Relaxed structures: P2/c LuTaO4(010) on Ia-3d Y3Al5O12(110)

4 cells of LuTaO4(010) on 1 of Y3Al5O12(110), with [001] along [1-1-1]; the film is strained by +2.7% and −4.7% in the plane and +0.5% along its normal. The learned potential PET-MAD placed the film on the substrate, for up to three pairs of terminations. DFT then relaxed up to 6 Å on each side of the interface, with the rest of the substrate held and the rest of the film rigid, and the same atoms of each slab alone.

The interface (50 Al, 32 Lu, 248 O, 32 Ta and 30 Y atoms), relaxed in r2SCAN+rVV10:
392
Lattice="10.3752 0 0 -3.4584 9.7819 0 0 0 57.6" pbc="T T F"
O 2.892 2.296 7.139
O 6.026 1.923 7.238
Y 6.268 4.743 7.493
O -0.396 4.885 7.848
Al 4.393 2.214 7.906
O 2.365 5.058 7.916
Y 1.126 3.179 8.008
O 9.148 1.067 8.134
Al 7.525 1.707 8.227
O 2.607 8.514 8.246
Y 0.945 6.583 8.333
O 4.731 6.338 8.476
Al 4.174 7.964 8.541
O 7.456 6.003 8.586
O 7.617 3.453 8.677
O 4.798 3.785 8.667
O 1.243 1.221 9.221
O 0.262 8.615 9.211
Al -1.569 4.86 9.271
Al 3.474 4.933 9.346
Al 10.16 0.236 9.426
Al 1.756 9.605 9.466
O 5.304 8.722 9.597
O 6.725 1.007 9.688
O 4.188 1.4 9.695
O 2.338 3.563 10.033
O -0.522 6.25 10.096
O -0.543 3.616 10.225
O 2.372 6.262 10.202
Al 2.487 1.818 10.257
Y 6.206 6.728 10.332
O -2.572 8.49 10.289
Al -0.863 7.964 10.361
Y 6.189 3.144 10.492
O 4.669 4.9 10.905
O 7.504 4.935 10.934
O 9.819 0.797 11.141
O 2.14 9.021 11.156
Y 0.882 4.869 11.443
Al 9.49 2.49 11.501
Y 7.756 0.021 11.575
Al 2.604 7.348 11.55
O 2.281 1.379 11.984
O 7.802 2.295 11.972
O 4.287 7.559 11.955
O -0.493 8.421 12.075
Al 4.314 4.298 12.52
Y -2.606 9.163 12.504
Y 4.281 0.581 12.583
O 5.27 2.787 12.552
Al 7.79 5.514 12.556
O 6.797 6.979 12.582
O 0.138 3.12 12.781
O 1.591 6.662 12.781
O 2.621 3.998 12.924
O -0.892 5.784 12.924
O 6.45 0.593 13.445
O 5.654 9.189 13.445
Al 1.729 2.446 13.613
Al 6.917 2.446 13.613
Al 0 7.336 13.613
Al 5.188 7.336 13.613
O 7.383 4.298 13.781
O 4.721 5.483 13.781
O 0.837 0.893 14.302
O 0.892 8.889 14.302
O 3.321 1.771 14.445
O -1.592 8.011 14.445
O 8.508 2.062 14.613
O 3.596 7.72 14.613
Al 9.511 0.611 14.672
Y -0.865 4.28 14.672
Y 2.594 5.502 14.672
Al 2.594 9.171 14.672
O 1.263 3.517 15.134
O 0.467 6.264 15.134
O 6.025 2.625 15.302
O 6.08 7.157 15.302
Y 2.594 0 15.731
Al 4.323 2.446 15.731
Y 6.052 4.891 15.731
Al -2.594 7.336 15.731
O 3.925 4.11 16.16
O 8.18 5.672 16.16
O 9.209 0.083 16.328
O 2.895 9.699 16.328
Y 7.781 1.834 16.79
Al 0.865 3.057 16.79
O -0.837 3.518 16.849
O 2.567 6.264 16.849
Al 0.865 6.725 16.79
Y 4.323 7.948 16.79
O 4.021 1.276 17.017
O -2.292 8.506 17.017
O 1.166 1.358 17.16
O 0.563 8.424 17.16
O 7.054 3.833 17.68
O 5.05 5.949 17.68
Al 0 0 17.848
Al 5.188 0 17.848
Al -1.729 4.891 17.848
Al 3.458 4.891 17.848
O 1.867 3.833 18.016
O -0.138 5.949 18.016
O 6.354 1.358 18.537
O 5.751 8.424 18.537
O 9.209 1.276 18.68
O 2.895 8.506 18.68
O 4.35 3.518 18.848
O 7.754 6.264 18.848
Y 2.594 1.834 18.907
Al 6.052 3.057 18.907
Al 6.052 6.725 18.907
Y -0.865 7.948 18.907
O 4.021 0.083 19.369
O -2.292 9.699 19.369
O -1.263 4.11 19.537
O 2.992 5.672 19.537
Y 7.781 0 19.966
Al -0.865 2.446 19.966
Y 0.865 4.891 19.966
Al 2.594 7.336 19.966
O 0.837 2.625 20.395
O 0.892 7.157 20.395
O 6.45 3.517 20.563
O 5.654 6.264 20.563
Al 4.323 0.611 21.025
Y 4.323 4.28 21.025
Y 7.781 5.502 21.025
Al -2.594 9.171 21.025
O 3.321 2.062 21.084
O -1.592 7.72 21.084
O 8.508 1.771 21.252
O 3.596 8.011 21.252
O 6.025 0.893 21.395
O 6.08 8.889 21.395
O 2.196 4.298 21.916
O -0.467 5.483 21.916
Al 1.729 2.446 22.084
Al 6.917 2.446 22.084
Al 0 7.336 22.084
Al 5.188 7.336 22.084
O 1.263 0.593 22.252
O 0.467 9.189 22.252
O 7.819 4.005 22.806
O 4.291 5.787 22.757
O 5.312 3.144 22.902
O 6.772 6.671 22.937
O 0.142 2.822 23.117
O 1.62 6.963 23.129
Y 2.596 9.169 23.112
Y 9.519 0.645 23.172
Al -0.838 4.29 23.185
Al 2.596 5.484 23.159
O 7.381 1.425 23.596
O 4.709 8.45 23.564
O 2.58 2.245 23.776
O -0.896 7.52 23.763
Al 4.269 2.487 24.159
Y 6.053 4.89 24.214
Al -2.583 7.341 24.214
Y -0.887 9.767 24.157
O 4.683 0.799 24.477
O -2.967 9.018 24.654
O -0.542 4.805 24.845
O 2.311 4.862 24.782
Al 7.776 1.992 25.215
Al 4.341 7.942 25.186
Y 0.9 6.674 25.336
O 9.457 1.432 25.359
Y 0.918 3.027 25.383
O 2.682 8.507 25.429
O 4.575 3.587 25.485
O 7.491 6.178 25.504
O 4.623 6.266 25.489
O 7.446 3.627 25.78
Al 5.077 0.148 26.086
O 0.202 8.731 26.186
O 1.693 0.982 26.262
O 6.677 1.132 26.308
Al 3.503 4.962 26.332
Al -1.728 4.976 26.442
O 5.43 8.652 26.38
Al -3.27 9.7 26.432
O 2.182 6.009 27.022
O -0.533 6.267 27.053
O -0.529 3.724 27.192
O 4.416 1.266 27.329
Y 6.095 6.663 27.286
O 2.242 3.293 27.367
O -2.472 8.343 27.405
Y 5.842 3.17 27.49
Al -0.784 7.954 27.469
Al 2.723 1.576 27.631
O 4.721 4.984 27.687
Y 7.828 0.097 27.782
O 9.857 0.843 27.943
O 7.439 5.223 28.123
Al 9.362 2.488 28.297
Lu 1.027 4.966 28.338
O 7.665 2.201 28.729
O 0.17 8.059 29.022
O 2.529 0.683 29.335
O 5.837 7.641 29.474
O 5.007 2.82 29.597
O 0.008 2.963 29.674
O -0.941 5.338 29.741
O 3.724 9.477 29.741
O 2.732 4.837 29.754
Lu 7.435 6.203 30.156
Lu 6.479 1.599 30.582
Ta -0.146 8.971 30.586
Lu 1.168 1.528 30.709
Ta 4.083 4.07 30.675
Ta 5.029 8.643 30.867
Ta -0.797 4.103 31.099
O -1.754 7.878 31.069
O 5.775 5.101 31.187
O 4.827 0.284 31.253
O 9.906 0.219 31.366
O 2.796 2.742 31.508
O 8.055 2.829 31.54
O 3.671 7.549 31.647
O 0.589 5.184 31.837
O 2.24 0.236 32.123
O 8.283 5.232 32.138
O 0.735 7.912 32.143
O 7.413 0.205 32.223
O 5.382 2.804 32.222
O 6.181 7.656 32.245
O 0.249 2.788 32.3
O 3.415 4.894 32.455
Ta 6.787 3.972 32.828
Ta -2.701 8.8 32.776
Ta 2.412 8.783 32.763
Ta 1.797 4.022 32.978
Lu 3.818 1.531 33.264
Lu 8.956 1.494 33.307
Lu 4.632 6.446 33.348
Lu -0.408 6.411 33.382
O 0.235 0.3 34.029
O 5.417 0.308 34.026
O -2.095 7.586 34.023
O 7.378 2.747 34.115
O 6.286 5.244 34.077
O 2.95 7.596 34.11
O 2.212 2.667 34.184
O 1.142 5.194 34.282
O 2.841 0.303 34.947
O 8.029 0.303 34.947
O -0.407 2.735 34.95
O 4.78 2.735 34.95
O -1.482 5.194 34.947
O 3.706 5.194 34.947
O 0.457 7.626 34.95
O 5.645 7.626 34.95
Lu 1.215 1.519 35.793
Lu 6.403 1.519 35.793
Lu 2.08 6.41 35.793
Lu 7.268 6.41 35.793
Ta -0.945 3.966 36.232
Ta 4.243 3.966 36.232
Ta -0.08 8.857 36.232
Ta 5.107 8.857 36.232
O 4.836 0.23 36.912
O 10.024 0.23 36.912
O 2.783 2.812 36.91
O 7.97 2.812 36.91
O 0.513 5.121 36.912
O 5.701 5.121 36.912
O -1.54 7.703 36.91
O 3.647 7.703 36.91
O 2.242 0.231 37.597
O 7.43 0.231 37.597
O 0.189 2.812 37.598
O 5.377 2.812 37.598
O 3.107 5.122 37.597
O 8.294 5.122 37.597
O 1.054 7.703 37.598
O 6.241 7.703 37.598
Ta 1.649 3.965 38.278
Ta 6.836 3.965 38.278
Ta -2.674 8.856 38.278
Ta 2.513 8.856 38.278
Lu 3.811 1.519 38.717
Lu 8.998 1.519 38.717
Lu -0.512 6.41 38.717
Lu 4.675 6.41 38.717
O 0.247 0.303 39.561
O 5.434 0.303 39.561
O 2.186 2.734 39.56
O 7.373 2.734 39.56
O 1.111 5.194 39.561
O 6.299 5.194 39.561
O -2.137 7.625 39.56
O 3.05 7.625 39.56
O 2.841 0.303 40.348
O 8.029 0.303 40.348
O -1.482 5.194 40.348
O 3.706 5.194 40.348
O -0.407 2.735 40.35
O 4.78 2.735 40.35
O 0.457 7.626 40.35
O 5.645 7.626 40.35
Lu 1.215 1.519 41.194
Lu 6.403 1.519 41.194
Lu 2.08 6.41 41.194
Lu 7.268 6.41 41.194
Ta -0.945 3.966 41.632
Ta 4.243 3.966 41.632
Ta -0.08 8.857 41.632
Ta 5.107 8.857 41.632
O 4.836 0.23 42.313
O 10.024 0.23 42.313
O 2.783 2.812 42.31
O 7.97 2.812 42.31
O 0.513 5.121 42.313
O 5.701 5.121 42.313
O -1.54 7.703 42.31
O 3.647 7.703 42.31
O 2.242 0.231 42.997
O 7.43 0.231 42.997
O 0.189 2.812 42.999
O 5.377 2.812 42.999
O 3.107 5.122 42.997
O 8.294 5.122 42.997
O 1.054 7.703 42.999
O 6.241 7.703 42.999
Ta 1.649 3.965 43.679
Ta 6.836 3.965 43.679
Ta -2.674 8.856 43.679
Ta 2.513 8.856 43.679
Lu 3.811 1.519 44.118
Lu 8.998 1.519 44.118
Lu -0.512 6.41 44.118
Lu 4.675 6.41 44.118
O 0.247 0.303 44.961
O 5.434 0.303 44.961
O 2.186 2.734 44.96
O 7.373 2.734 44.96
O 1.111 5.194 44.961
O 6.299 5.194 44.961
O -2.137 7.625 44.96
O 3.05 7.625 44.96
O 2.81 0.312 45.803
O 7.998 0.312 45.803
O -0.376 2.725 45.804
O 4.811 2.725 45.804
O -1.513 5.203 45.803
O 3.674 5.203 45.803
O 0.488 7.616 45.804
O 5.676 7.616 45.804
Lu 1.217 1.518 46.644
Lu 6.405 1.518 46.644
Lu 2.082 6.409 46.644
Lu 7.27 6.409 46.644
Ta -0.944 3.965 47.055
Ta 4.243 3.965 47.055
Ta -0.08 8.856 47.055
Ta 5.108 8.856 47.055
O 4.851 0.218 47.688
O 10.038 0.218 47.688
O 2.772 2.817 47.688
O 7.96 2.817 47.688
O 0.528 5.109 47.688
O 5.715 5.109 47.688
O -1.551 7.708 47.688
O 3.637 7.708 47.688
O 2.23 0.249 48.524
O 7.418 0.249 48.524
O 0.206 2.785 48.525
O 5.394 2.785 48.525
O 3.095 5.14 48.524
O 8.282 5.14 48.524
O 1.071 7.676 48.525
O 6.258 7.676 48.525
Ta 1.65 3.962 49.253
Ta 6.838 3.962 49.253
Ta -2.673 8.852 49.253
Ta 2.515 8.852 49.253
Lu 3.813 1.516 49.363
Lu 9.001 1.516 49.363
Lu -0.51 6.407 49.363
Lu 4.678 6.407 49.363
O 5.062 0.167 50.4
O 10.249 0.167 50.4
O 2.558 2.863 50.401
O 7.746 2.863 50.401
O 0.739 5.058 50.4
O 5.926 5.058 50.4
O -1.765 7.754 50.401
O 3.423 7.754 50.401

The strained slab of P2/c LuTaO4(010) alone (32 Lu, 128 O and 32 Ta atoms), relaxed in r2SCAN+rVV10:
192
Lattice="10.3752 0 0 -3.4584 9.7819 0 0 0 34.56" pbc="T T F"
O 2.44 0.174 6.9
O 7.628 0.174 6.9
O -0.018 2.868 6.9
O 5.17 2.868 6.9
O 3.305 5.065 6.9
O 8.492 5.065 6.9
O 0.847 7.759 6.901
O 6.034 7.759 6.901
Lu 1.211 1.521 7.941
Lu 6.399 1.521 7.941
Lu 2.076 6.412 7.941
Lu 7.263 6.412 7.941
Ta -0.951 3.966 8.027
Ta 4.237 3.966 8.027
Ta -0.086 8.857 8.027
Ta 5.102 8.857 8.027
O 4.82 0.262 8.758
O 10.008 0.262 8.758
O 2.789 2.78 8.757
O 7.977 2.78 8.757
O 0.497 5.153 8.758
O 5.685 5.153 8.758
O -1.533 7.671 8.757
O 3.654 7.671 8.757
O 2.252 0.23 9.584
O 7.44 0.23 9.584
O 0.169 2.812 9.585
O 5.357 2.812 9.585
O 3.117 5.121 9.584
O 8.305 5.121 9.584
O 1.034 7.703 9.585
O 6.222 7.703 9.585
Ta 1.644 3.966 10.216
Ta 6.831 3.966 10.216
Ta -2.679 8.857 10.216
Ta 2.508 8.857 10.216
Lu 3.805 1.521 10.617
Lu 8.993 1.521 10.617
Lu -0.518 6.412 10.617
Lu 4.67 6.412 10.617
O 0.211 0.328 11.456
O 5.398 0.328 11.456
O 2.211 2.713 11.456
O 7.399 2.713 11.456
O 1.075 5.219 11.456
O 6.263 5.219 11.456
O -2.112 7.604 11.456
O 3.076 7.604 11.456
O 2.836 0.304 12.272
O 8.024 0.304 12.272
O -0.413 2.736 12.275
O 4.775 2.736 12.275
O -1.487 5.195 12.272
O 3.7 5.195 12.272
O 0.452 7.627 12.275
O 5.639 7.627 12.275
Lu 1.21 1.519 13.118
Lu 6.398 1.519 13.118
Lu 2.075 6.41 13.118
Lu 7.262 6.41 13.118
Ta -0.95 3.967 13.557
Ta 4.237 3.967 13.557
Ta -0.086 8.858 13.557
Ta 5.102 8.858 13.557
O 4.831 0.231 14.237
O 10.018 0.231 14.237
O 2.777 2.813 14.235
O 7.965 2.813 14.235
O 0.508 5.122 14.237
O 5.696 5.122 14.237
O -1.546 7.704 14.235
O 3.642 7.704 14.235
O 2.237 0.232 14.922
O 7.424 0.232 14.922
O 0.184 2.812 14.923
O 5.371 2.812 14.923
O 3.101 5.122 14.922
O 8.289 5.122 14.922
O 1.048 7.703 14.923
O 6.236 7.703 14.923
Ta 1.643 3.966 15.603
Ta 6.831 3.966 15.603
Ta -2.68 8.856 15.603
Ta 2.508 8.856 15.603
Lu 3.805 1.52 16.042
Lu 8.993 1.52 16.042
Lu -0.518 6.411 16.042
Lu 4.67 6.411 16.042
O 0.241 0.304 16.886
O 5.429 0.304 16.886
O 2.18 2.735 16.885
O 7.368 2.735 16.885
O 1.106 5.195 16.886
O 6.293 5.195 16.886
O -2.143 7.626 16.885
O 3.045 7.626 16.885
O 2.836 0.304 17.673
O 8.024 0.304 17.673
O -0.413 2.736 17.675
O 4.775 2.736 17.675
O -1.487 5.195 17.673
O 3.7 5.195 17.673
O 0.452 7.627 17.675
O 5.639 7.627 17.675
Lu 1.21 1.519 18.518
Lu 6.398 1.519 18.518
Lu 2.075 6.41 18.518
Lu 7.262 6.41 18.518
Ta -0.95 3.967 18.957
Ta 4.237 3.967 18.957
Ta -0.086 8.858 18.957
Ta 5.102 8.858 18.957
O 4.831 0.231 19.638
O 10.018 0.231 19.638
O 2.777 2.813 19.635
O 7.965 2.813 19.635
O 0.508 5.122 19.638
O 5.696 5.122 19.638
O -1.546 7.704 19.635
O 3.642 7.704 19.635
O 2.237 0.232 20.322
O 7.424 0.232 20.322
O 0.184 2.812 20.324
O 5.371 2.812 20.324
O 3.101 5.122 20.322
O 8.289 5.122 20.322
O 1.048 7.703 20.324
O 6.236 7.703 20.324
Ta 1.643 3.966 21.004
Ta 6.831 3.966 21.004
Ta -2.68 8.856 21.004
Ta 2.508 8.856 21.004
Lu 3.805 1.52 21.443
Lu 8.993 1.52 21.443
Lu -0.518 6.411 21.443
Lu 4.67 6.411 21.443
O 0.241 0.304 22.286
O 5.429 0.304 22.286
O 2.18 2.735 22.285
O 7.368 2.735 22.285
O 1.106 5.195 22.286
O 6.293 5.195 22.286
O -2.143 7.626 22.285
O 3.045 7.626 22.285
O 2.804 0.313 23.128
O 7.992 0.313 23.128
O -0.382 2.726 23.129
O 4.806 2.726 23.129
O -1.519 5.204 23.128
O 3.669 5.204 23.128
O 0.483 7.617 23.129
O 5.67 7.617 23.129
Lu 1.212 1.519 23.969
Lu 6.4 1.519 23.969
Lu 2.076 6.41 23.969
Lu 7.264 6.41 23.969
Ta -0.95 3.965 24.38
Ta 4.238 3.965 24.38
Ta -0.085 8.856 24.38
Ta 5.102 8.856 24.38
O 4.845 0.219 25.013
O 10.033 0.219 25.013
O 2.767 2.818 25.013
O 7.955 2.818 25.013
O 0.522 5.11 25.013
O 5.71 5.11 25.013
O -1.556 7.708 25.013
O 3.632 7.708 25.013
O 2.224 0.25 25.849
O 7.412 0.25 25.849
O 0.2 2.785 25.85
O 5.388 2.785 25.85
O 3.089 5.141 25.849
O 8.277 5.141 25.849
O 1.065 7.676 25.85
O 6.253 7.676 25.85
Ta 1.645 3.962 26.578
Ta 6.832 3.962 26.578
Ta -2.679 8.853 26.578
Ta 2.509 8.853 26.578
Lu 3.808 1.517 26.688
Lu 8.995 1.517 26.688
Lu -0.515 6.408 26.688
Lu 4.672 6.408 26.688
O 5.056 0.167 27.725
O 10.244 0.167 27.725
O 2.553 2.863 27.726
O 7.74 2.863 27.726
O 0.733 5.058 27.725
O 5.921 5.058 27.725
O -1.77 7.754 27.726
O 3.417 7.754 27.726
